Relaxed structures: Al0.6875Ga0.3125As0.875Sb0.125/Al0.1875Ga0.8125As on GaAs(001)

Each layer is strained to the substrate's lattice, and an alloy is one quasirandom cell.

A superlattice of the two layers (Al22As45Ga26Sb3), relaxed in r2SCAN:
96
Lattice="7.9917 0 0 0 7.9917 0 0 0 34.3328" pbc="T T T"
Al 0.107 3.993 0.669
Ga 3.913 3.994 0.694
Al 0.006 0.005 0.771
Al 3.988 0.001 0.784
As 1.99 0.004 2.209
As 5.998 0.005 2.201
As 1.993 3.992 2.205
Sb 6.007 3.99 2.195
Al 1.995 1.996 3.644
Al 1.986 5.996 3.627
Al 5.992 1.903 3.731
Al 6.001 6.088 3.712
As 0.019 1.981 5.112
As 3.972 1.983 5.106
As 0.018 6.011 5.106
As 3.974 6.009 5.061
Al 3.995 4.019 6.483
Ga 7.99 3.996 6.527
Al 0.011 7.991 6.548
Al 3.982 7.969 6.508
As 2.018 4.018 7.93
As 5.969 4.021 7.932
As 2.016 7.97 7.93
As 5.972 7.969 7.934
Ga 2.071 1.986 9.298
Ga 5.905 2.002 9.32
Ga 2.004 6.008 9.383
Al 5.988 5.994 9.401
Sb 0.008 1.985 10.831
As 3.973 1.975 10.813
As 0.011 6.023 10.817
As 3.984 6.01 10.823
Ga 3.925 3.992 12.205
Al 0.115 4.111 12.297
Al 3.987 7.985 12.289
Al 0.002 7.894 12.387
As 2.037 4.013 13.771
Sb 5.981 4.008 13.771
As 2.022 7.974 13.768
As 5.966 7.967 13.765
Al 2.003 1.993 15.181
Al 2.03 5.997 15.215
Al 5.994 1.892 15.274
Al 5.967 6.088 15.312
As 0.027 1.976 16.643
As 0.027 6.013 16.646
As 3.975 1.976 16.651
As 3.972 6.015 16.7
Al 0.026 -0.001 18.087
Ga 3.967 0.012 18.117
Ga 0.002 3.994 18.053
Ga 3.995 3.985 18.071
As 1.988 0.004 19.533
As 6 0.004 19.482
As 1.995 3.99 19.487
As 5.998 3.991 19.478
Ga 1.995 2.007 20.925
Ga 5.996 1.997 20.904
Ga 1.999 5.984 20.916
Ga 5.993 5.994 20.896
As 4 2.002 22.327
As 7.986 2.001 22.334
As 4 5.989 22.324
As 7.987 5.99 22.325
Ga 3.998 3.996 23.745
Al 7.989 3.998 23.739
Ga 3.997 7.991 23.742
Al 7.991 7.989 23.735
As 1.997 3.997 25.153
As 5.995 3.997 25.152
As 1.996 7.991 25.154
As 5.996 7.991 25.154
Ga 2.001 2 26.572
Ga 5.991 2.002 26.567
Ga 2.002 5.991 26.574
Ga 5.99 5.989 26.568
As 4 2.002 27.986
As 7.988 2 27.985
As 4 5.99 27.989
As 7.988 5.991 27.985
Ga 4.008 0.001 29.394
Al 7.98 -0.001 29.391
Ga -0.001 3.996 29.407
Ga 3.996 3.995 29.41
As 5.994 0 30.826
As 1.998 3.996 30.824
As 5.993 3.996 30.831
As 1.998 7.991 30.774
Ga 2.002 1.971 32.207
Ga 2.002 6.02 32.21
Ga 5.989 1.998 32.25
Ga 5.99 5.993 32.25
As 0.022 1.973 33.641
As 0.021 6.02 33.646
As 3.974 1.974 33.652
As 3.975 6.017 33.655
